Relaxed surfaces of Ni27Bi15S16 (P1)

Miller indices refer to the conventional cell with roughly a = 11.1 Å, b = 16.2 Å, c = 8.0 Å, alpha = 90.0°, beta = 134.2°, gamma = 90.0°. A slab's termination, or an adsorbate's site, needn't be the most stable one. Unless it was free, the lattice is the bulk crystal's, which may come from another functional.

A (001) slab (30 Bi, 54 Ni and 32 S atoms), relaxed in RPBE with the first 42 atoms held:
116
Lattice="11.298 0 0 -0.0773 16.443 0 0 0 24.1501" pbc="T T F"
Ni 7.048 0.03 9.427
Bi 9.847 -0.001 10.559
Bi 4.18 4.098 10.613
Bi 9.847 8.231 10.576
Bi 4.105 12.356 10.624
Ni 1.272 0.017 10.744
Bi 4.158 8.245 10.698
Bi 9.776 12.344 10.744
Ni 6.896 12.435 10.729
Bi 4.037 16.425 10.687
Ni 6.966 4.03 10.786
Bi 9.841 4.113 10.767
S 6.935 1.801 10.881
Ni 1.321 8.216 10.931
S 1.303 10.408 10.934
S 6.934 14.677 10.851
S 1.357 6.026 10.965
S 6.986 6.238 10.958
S 6.974 10.235 10.951
S 1.282 14.29 11.006
S 1.381 2.183 11.059
Ni 1.796 1.372 13.091
Ni 11.032 0.043 13.211
S 9.668 1.787 13.436
S 4.072 10.439 13.443
Ni 3.939 16.406 13.414
S 4.032 2.145 13.467
S 4.104 6.054 13.479
S 9.756 6.234 13.478
Ni 4.108 8.25 13.488
S 9.74 10.241 13.47
S 4.062 14.239 13.461
S 9.664 14.672 13.471
Ni 9.792 4.015 13.559
Ni 9.794 12.451 13.556
Bi 6.94 4.061 13.687
Bi 1.262 8.235 13.727
Bi 6.932 12.369 13.656
Bi 6.749 0.009 13.783
Bi 1.251 4.104 13.797
Bi 6.872 8.214 13.842
Bi 1.27 12.37 13.767
Ni 7.402 1.385 7.485
S 4.072 1.932 7.461
S 9.567 2.038 7.495
S 4.147 10.249 7.546
S 9.778 10.358 7.533
S 4.099 14.539 7.483
S 9.81 6.053 7.565
S 4.165 6.229 7.555
S 9.781 14.221 7.56
Bi 1.275 4.076 7.848
Bi 1.301 12.321 7.798
Bi 6.941 4.058 7.865
Bi 6.977 8.222 7.88
Ni 9.835 8.209 7.938
Bi 6.98 12.347 7.889
Bi 1.055 16.434 7.913
Ni 9.594 16.358 7.888
Ni 5.015 0.048 7.979
Ni 4.157 4.087 7.978
Bi 1.301 8.201 7.985
Ni 4.168 12.381 7.996
Ni 2.684 2.047 9.249
Ni 5.486 2.18 9.225
Ni 2.717 6.114 9.229
Ni 2.693 10.3 9.222
Ni 8.359 10.254 9.242
Ni 11.183 10.426 9.24
Ni 5.48 14.281 9.239
Ni 2.646 14.371 9.23
Ni 11.237 2.085 9.306
Ni 11.223 6.035 9.28
Ni 8.373 6.178 9.255
Ni 5.539 6.323 9.303
Ni 5.56 10.21 9.267
Ni 8.436 14.241 9.3
Ni 11.222 14.194 9.281
Ni 8.578 2.209 9.48
Ni 11.056 2.112 15.096
Ni 11.153 10.205 15.149
Ni 8.319 10.273 15.149
Ni 5.484 10.466 15.127
Ni 8.3 1.968 15.171
Ni 5.509 2.179 15.184
Ni 5.519 5.999 15.164
Ni 2.722 6.15 15.197
Ni 8.341 6.179 15.162
Ni 11.142 6.324 15.184
Ni 2.685 10.341 15.159
Ni 5.505 14.217 15.154
Ni 2.757 14.272 15.206
Ni 11.028 14.337 15.151
Ni 8.264 14.463 15.175
Ni 2.819 2.224 15.296
Ni 1.304 0.049 15.395
Bi 4.107 0.009 16.372
Ni 1.213 4.056 16.42
Bi 4.145 8.245 16.402
Ni 1.198 12.44 16.39
Ni 6.82 16.433 16.432
Bi 9.74 0.007 16.535
Bi 9.713 4.099 16.461
Ni 6.926 8.222 16.484
Bi 9.695 12.353 16.47
Bi 9.749 8.252 16.562
Bi 4.064 12.329 16.639
Bi 4.103 4.148 16.685
S 1.221 1.87 16.782
S 6.889 10.379 16.843
S 1.227 14.64 16.755
S 6.911 2.126 16.899
S 6.929 6.071 16.871
S 1.265 6.191 16.879
S 1.255 10.307 16.866
S 6.865 14.295 16.894

A (001) slab (30 Bi, 54 Ni and 32 S atoms), relaxed in RPBE with the first 72 atoms held:
116
Lattice="11.298 0 0 -0.0773 16.443 0 0 0 24.1501" pbc="T T F"
Ni 7.402 1.385 6.235
S 4.072 1.932 6.211
S 9.567 2.038 6.245
S 4.099 14.539 6.233
S 9.81 6.053 6.315
S 4.165 6.229 6.305
S 4.147 10.249 6.296
S 9.778 10.358 6.283
S 9.781 14.221 6.31
Bi 1.301 12.321 6.548
Bi 1.275 4.076 6.598
Bi 6.941 4.058 6.615
Bi 6.977 8.222 6.63
Bi 6.98 12.347 6.639
Ni 9.594 16.358 6.638
Ni 5.015 0.048 6.729
Ni 4.157 4.087 6.728
Bi 1.301 8.201 6.735
Ni 9.835 8.209 6.688
Ni 4.168 12.381 6.746
Bi 1.055 16.434 6.663
Ni 2.684 2.047 7.999
Ni 5.486 2.18 7.975
Ni 11.223 6.035 8.03
Ni 2.717 6.114 7.979
Ni 8.373 6.178 8.005
Ni 5.56 10.21 8.017
Ni 2.693 10.3 7.972
Ni 8.359 10.254 7.992
Ni 11.183 10.426 7.99
Ni 8.436 14.241 8.05
Ni 11.222 14.194 8.031
Ni 5.48 14.281 7.989
Ni 2.646 14.371 7.98
Ni 11.237 2.085 8.056
Ni 5.539 6.323 8.053
Ni 7.048 0.03 8.177
Ni 8.578 2.209 8.23
Bi 9.847 -0.001 9.309
Bi 9.847 8.231 9.326
Bi 4.18 4.098 9.363
Bi 4.158 8.245 9.448
Bi 4.105 12.356 9.374
Bi 4.037 16.425 9.437
Ni 1.272 0.017 9.494
Ni 6.966 4.03 9.536
Bi 9.841 4.113 9.517
Bi 9.776 12.344 9.494
Ni 6.896 12.435 9.479
S 6.935 1.801 9.631
S 6.934 14.677 9.601
S 1.357 6.026 9.715
S 6.986 6.238 9.708
Ni 1.321 8.216 9.681
S 6.974 10.235 9.701
S 1.303 10.408 9.684
S 1.381 2.183 9.809
S 1.282 14.29 9.756
Ni 1.796 1.372 11.841
Ni 11.032 0.043 11.961
S 9.668 1.787 12.186
S 4.032 2.145 12.217
S 4.104 6.054 12.229
S 9.756 6.234 12.228
Ni 4.108 8.25 12.238
S 9.74 10.241 12.22
S 4.072 10.439 12.193
S 4.062 14.239 12.211
S 9.664 14.672 12.221
Ni 3.939 16.406 12.164
Ni 9.792 4.015 12.309
Ni 9.794 12.451 12.306
Bi 6.721 -0.001 12.441
Bi 1.25 4.138 12.416
Bi 6.944 4.084 12.442
Bi 6.875 8.219 12.432
Bi 1.271 12.375 12.413
Bi 6.93 12.361 12.426
Bi 1.249 8.241 12.495
Ni 11.086 2.151 13.806
Ni 8.295 1.966 13.902
Ni 5.516 2.167 13.917
Ni 5.526 6.036 13.903
Ni 2.716 6.151 13.933
Ni 8.331 6.211 13.897
Ni 11.145 6.319 13.926
Ni 11.153 10.219 13.891
Ni 8.31 10.257 13.883
Ni 2.677 10.358 13.894
Ni 5.489 10.432 13.872
Ni 5.509 14.237 13.896
Ni 2.747 14.275 13.936
Ni 11.046 14.325 13.874
Ni 8.263 14.467 13.916
Ni 2.817 2.239 14.03
Ni 1.288 0.06 14.152
Bi 4.094 0.017 15.112
Ni 1.201 4.084 15.071
Ni 6.899 8.235 15.086
Bi 4.128 8.251 15.147
Ni 1.2 12.433 15.062
Ni 6.797 16.438 15.101
Bi 9.752 0.018 15.238
Bi 9.708 4.107 15.187
Bi 9.695 12.353 15.202
Bi 9.744 8.256 15.3
Bi 4.115 4.158 15.403
Bi 4.074 12.33 15.361
S 1.219 1.904 15.509
S 1.226 14.629 15.489
S 6.912 2.115 15.632
S 6.929 6.112 15.607
S 1.267 6.193 15.618
S 1.255 10.319 15.605
S 6.893 10.365 15.583
S 6.866 14.318 15.634

A (001) slab (30 Bi, 54 Ni and 32 S atoms), relaxed in RPBE with the first 78 atoms held:
116
Lattice="11.298 0 0 -0.0773 16.443 0 0 0 24.1501" pbc="T T F"
S 6.911 2.126 6.001
S 6.929 6.071 6.03
S 1.265 6.191 6.021
S 1.255 10.307 6.034
S 6.865 14.295 6.006
S 1.221 1.87 6.118
S 6.889 10.379 6.057
S 1.227 14.64 6.145
Bi 4.103 4.148 6.215
Bi 9.749 8.252 6.338
Bi 4.064 12.329 6.261
Bi 9.74 0.007 6.365
Bi 9.713 4.099 6.439
Ni 6.926 8.222 6.416
Bi 9.695 12.353 6.43
Bi 4.107 0.009 6.528
Ni 1.213 4.056 6.48
Bi 4.145 8.245 6.498
Ni 1.198 12.44 6.51
Ni 6.82 16.433 6.468
Ni 1.304 0.049 7.505
Ni 2.819 2.224 7.604
Ni 8.3 1.968 7.729
Ni 5.509 2.179 7.717
Ni 5.519 5.999 7.736
Ni 2.722 6.15 7.703
Ni 8.341 6.179 7.738
Ni 11.142 6.324 7.716
Ni 2.685 10.341 7.741
Ni 5.505 14.217 7.746
Ni 2.757 14.272 7.694
Ni 11.028 14.337 7.749
Ni 8.264 14.463 7.725
Ni 11.056 2.112 7.804
Ni 11.153 10.205 7.751
Ni 8.319 10.273 7.751
Ni 5.484 10.466 7.773
Bi 6.749 0.009 9.117
Bi 1.251 4.104 9.103
Bi 6.872 8.214 9.058
Bi 1.27 12.37 9.133
Bi 6.94 4.061 9.213
Bi 1.262 8.235 9.173
Bi 6.932 12.369 9.244
Ni 9.792 4.015 9.341
Ni 9.794 12.451 9.344
S 4.032 2.145 9.433
S 4.104 6.054 9.421
S 9.756 6.234 9.422
Ni 4.108 8.25 9.412
S 9.74 10.241 9.43
S 4.062 14.239 9.439
S 9.664 14.672 9.429
S 9.668 1.787 9.464
S 4.072 10.439 9.457
Ni 3.939 16.406 9.486
Ni 11.032 0.043 9.689
Ni 1.796 1.372 9.809
S 1.381 2.183 11.841
S 1.357 6.026 11.935
S 6.986 6.238 11.942
S 6.974 10.235 11.949
S 1.282 14.29 11.894
S 6.935 1.801 12.019
Ni 1.321 8.216 11.969
S 1.303 10.408 11.966
S 6.934 14.677 12.049
Ni 6.966 4.03 12.114
Bi 9.841 4.113 12.133
Ni 1.272 0.017 12.156
Bi 4.158 8.245 12.202
Bi 9.776 12.344 12.156
Ni 6.896 12.435 12.171
Bi 4.037 16.425 12.213
Bi 9.847 -0.001 12.341
Bi 4.18 4.098 12.287
Bi 9.847 8.231 12.324
Bi 4.105 12.356 12.276
Ni 7.078 0.016 13.351
Ni 8.576 2.226 13.418
Ni 2.688 2.042 13.648
Ni 11.236 2.074 13.602
Ni 11.224 6.032 13.621
Ni 8.372 6.173 13.644
Ni 5.54 6.314 13.598
Ni 5.561 10.21 13.634
Ni 8.438 14.23 13.604
Ni 11.224 14.195 13.62
Ni 5.487 2.17 13.665
Ni 2.719 6.108 13.671
Ni 8.359 10.247 13.659
Ni 2.694 10.299 13.677
Ni 11.183 10.425 13.66
Ni 5.489 14.273 13.657
Ni 2.65 14.371 13.669
Ni 5.076 0.04 14.914
Ni 4.168 4.069 14.923
Bi 1.3 8.197 14.912
Ni 4.173 12.384 14.906
Bi 6.955 4.025 15.031
Bi 1.284 4.071 15.05
Bi 6.976 8.215 15.02
Ni 9.831 8.202 14.963
Bi 6.984 12.339 15.014
Ni 9.634 16.338 15.013
Bi 1.082 16.429 14.991
Bi 1.303 12.321 15.101
S 9.808 6.046 15.334
S 4.169 6.212 15.345
S 9.786 14.201 15.343
Ni 7.416 1.305 15.368
S 4.082 1.907 15.429
S 9.58 2.02 15.393
S 4.146 10.25 15.354
S 9.778 10.352 15.367
S 4.11 14.546 15.412

A (001) slab with H added as an adsorbate (30 Bi, 1 H, 54 Ni and 32 S atoms), relaxed in RPBE with the first 78 atoms held:
117
Lattice="11.298 0 0 -0.0773 16.443 0 0 0 24.1501" pbc="T T F"
S 6.911 2.126 6.001
S 6.929 6.071 6.03
S 1.265 6.191 6.021
S 1.255 10.307 6.034
S 6.865 14.295 6.006
S 1.221 1.87 6.118
S 6.889 10.379 6.057
S 1.227 14.64 6.145
Bi 4.103 4.148 6.215
Bi 9.749 8.252 6.338
Bi 4.064 12.329 6.261
Bi 9.74 0.007 6.365
Bi 9.713 4.099 6.439
Ni 6.926 8.222 6.416
Bi 9.695 12.353 6.43
Bi 4.107 0.009 6.528
Ni 1.213 4.056 6.48
Bi 4.145 8.245 6.498
Ni 1.198 12.44 6.51
Ni 6.82 16.433 6.468
Ni 1.304 0.049 7.505
Ni 2.819 2.224 7.604
Ni 8.3 1.968 7.729
Ni 5.509 2.179 7.717
Ni 5.519 5.999 7.736
Ni 2.722 6.15 7.703
Ni 8.341 6.179 7.738
Ni 11.142 6.324 7.716
Ni 2.685 10.341 7.741
Ni 5.505 14.217 7.746
Ni 2.757 14.272 7.694
Ni 11.028 14.337 7.749
Ni 8.264 14.463 7.725
Ni 11.056 2.112 7.804
Ni 11.153 10.205 7.751
Ni 8.319 10.273 7.751
Ni 5.484 10.466 7.773
Bi 6.749 0.009 9.117
Bi 1.251 4.104 9.103
Bi 6.872 8.214 9.058
Bi 1.27 12.37 9.133
Bi 6.94 4.061 9.213
Bi 1.262 8.235 9.173
Bi 6.932 12.369 9.244
Ni 9.792 4.015 9.341
Ni 9.794 12.451 9.344
S 4.032 2.145 9.433
S 4.104 6.054 9.421
S 9.756 6.234 9.422
Ni 4.108 8.25 9.412
S 9.74 10.241 9.43
S 4.062 14.239 9.439
S 9.664 14.672 9.429
S 9.668 1.787 9.464
S 4.072 10.439 9.457
Ni 3.939 16.406 9.486
Ni 11.032 0.043 9.689
Ni 1.796 1.372 9.809
S 1.381 2.183 11.841
S 1.357 6.026 11.935
S 6.986 6.238 11.942
S 6.974 10.235 11.949
S 1.282 14.29 11.894
S 6.935 1.801 12.019
Ni 1.321 8.216 11.969
S 1.303 10.408 11.966
S 6.934 14.677 12.049
Ni 6.966 4.03 12.114
Bi 9.841 4.113 12.133
Ni 1.272 0.017 12.156
Bi 4.158 8.245 12.202
Bi 9.776 12.344 12.156
Ni 6.896 12.435 12.171
Bi 4.037 16.425 12.213
Bi 9.847 -0.001 12.341
Bi 4.18 4.098 12.287
Bi 9.847 8.231 12.324
Bi 4.105 12.356 12.276
Ni 7.098 0 13.406
Ni 8.583 2.246 13.407
Ni 2.684 2.04 13.641
Ni 11.244 2.072 13.582
Ni 11.229 6.042 13.624
Ni 5.544 6.319 13.598
Ni 5.562 10.21 13.635
Ni 8.451 14.213 13.586
Ni 11.217 14.212 13.615
Ni 5.445 14.278 13.629
Ni 5.474 2.165 13.66
Ni 2.716 6.121 13.672
Ni 8.367 6.175 13.653
Ni 8.353 10.25 13.665
Ni 2.688 10.301 13.682
Ni 11.186 10.417 13.663
Ni 2.626 14.373 13.665
Ni 4.151 4.057 14.932
Bi 1.301 8.202 14.921
Ni 4.159 12.4 14.916
Ni 5.182 0.037 15.034
Bi 6.956 4.048 15.03
Bi 1.296 4.076 15.044
Bi 6.972 8.222 15.025
Ni 9.819 8.208 14.959
Bi 6.975 12.336 15.006
Bi 1.1 16.434 14.998
Ni 9.673 16.393 15.017
Bi 1.292 12.328 15.094
H 6.77 16.294 15.176
S 9.813 6.054 15.336
S 4.169 6.202 15.341
S 9.782 14.24 15.336
Ni 7.523 1.335 15.397
S 4.058 1.89 15.414
S 9.634 2.094 15.38
S 4.145 10.263 15.354
S 9.779 10.357 15.369
S 4.062 14.566 15.39

A (001) slab with H added as an adsorbate (30 Bi, 1 H, 54 Ni and 32 S atoms), relaxed in RPBE with the first 78 atoms held:
117
Lattice="11.298 0 0 -0.0773 16.443 0 0 0 24.1501" pbc="T T F"
S 6.911 2.126 6.001
S 6.929 6.071 6.03
S 1.265 6.191 6.021
S 1.255 10.307 6.034
S 6.865 14.295 6.006
S 1.221 1.87 6.118
S 6.889 10.379 6.057
S 1.227 14.64 6.145
Bi 4.103 4.148 6.215
Bi 9.749 8.252 6.338
Bi 4.064 12.329 6.261
Bi 9.74 0.007 6.365
Bi 9.713 4.099 6.439
Ni 6.926 8.222 6.416
Bi 9.695 12.353 6.43
Bi 4.107 0.009 6.528
Ni 1.213 4.056 6.48
Bi 4.145 8.245 6.498
Ni 1.198 12.44 6.51
Ni 6.82 16.433 6.468
Ni 1.304 0.049 7.505
Ni 2.819 2.224 7.604
Ni 8.3 1.968 7.729
Ni 5.509 2.179 7.717
Ni 5.519 5.999 7.736
Ni 2.722 6.15 7.703
Ni 8.341 6.179 7.738
Ni 11.142 6.324 7.716
Ni 2.685 10.341 7.741
Ni 5.505 14.217 7.746
Ni 2.757 14.272 7.694
Ni 11.028 14.337 7.749
Ni 8.264 14.463 7.725
Ni 11.056 2.112 7.804
Ni 11.153 10.205 7.751
Ni 8.319 10.273 7.751
Ni 5.484 10.466 7.773
Bi 6.749 0.009 9.117
Bi 1.251 4.104 9.103
Bi 6.872 8.214 9.058
Bi 1.27 12.37 9.133
Bi 6.94 4.061 9.213
Bi 1.262 8.235 9.173
Bi 6.932 12.369 9.244
Ni 9.792 4.015 9.341
Ni 9.794 12.451 9.344
S 4.032 2.145 9.433
S 4.104 6.054 9.421
S 9.756 6.234 9.422
Ni 4.108 8.25 9.412
S 9.74 10.241 9.43
S 4.062 14.239 9.439
S 9.664 14.672 9.429
S 9.668 1.787 9.464
S 4.072 10.439 9.457
Ni 3.939 16.406 9.486
Ni 11.032 0.043 9.689
Ni 1.796 1.372 9.809
S 1.381 2.183 11.841
S 1.357 6.026 11.935
S 6.986 6.238 11.942
S 6.974 10.235 11.949
S 1.282 14.29 11.894
S 6.935 1.801 12.019
Ni 1.321 8.216 11.969
S 1.303 10.408 11.966
S 6.934 14.677 12.049
Ni 6.966 4.03 12.114
Bi 9.841 4.113 12.133
Ni 1.272 0.017 12.156
Bi 4.158 8.245 12.202
Bi 9.776 12.344 12.156
Ni 6.896 12.435 12.171
Bi 4.037 16.425 12.213
Bi 9.847 -0.001 12.341
Bi 4.18 4.098 12.287
Bi 9.847 8.231 12.324
Bi 4.105 12.356 12.276
Ni 7.06 0.023 13.365
Ni 8.566 2.238 13.417
Ni 2.684 2.021 13.632
Ni 5.45 2.118 13.641
Ni 11.244 2.062 13.581
Ni 11.226 6.033 13.624
Ni 5.544 6.298 13.598
Ni 5.561 10.218 13.633
Ni 8.439 14.232 13.598
Ni 11.215 14.216 13.613
Ni 5.457 14.305 13.632
Ni 2.723 6.107 13.673
Ni 8.364 6.159 13.652
Ni 2.693 10.308 13.681
Ni 8.352 10.251 13.664
Ni 11.184 10.417 13.662
Ni 2.636 14.385 13.66
Ni 4.168 4.024 14.934
Bi 1.308 8.198 14.914
Ni 4.156 12.429 14.92
Bi 6.966 3.97 15.023
Bi 1.315 4.069 15.043
Bi 6.976 8.21 15.016
Ni 9.829 8.201 14.959
Bi 6.966 12.35 15.009
Ni 9.724 16.345 15.024
Bi 1.142 16.417 15.002
Bi 1.297 12.334 15.09
Ni 5.349 0.042 15.217
S 9.679 2.058 15.348
S 9.806 6.046 15.334
S 4.178 6.173 15.344
S 9.787 14.201 15.338
Ni 7.58 1.21 15.436
S 4.056 1.852 15.388
S 4.149 10.287 15.354
S 9.777 10.349 15.368
S 4.084 14.603 15.379
H 6.667 0.147 16.175
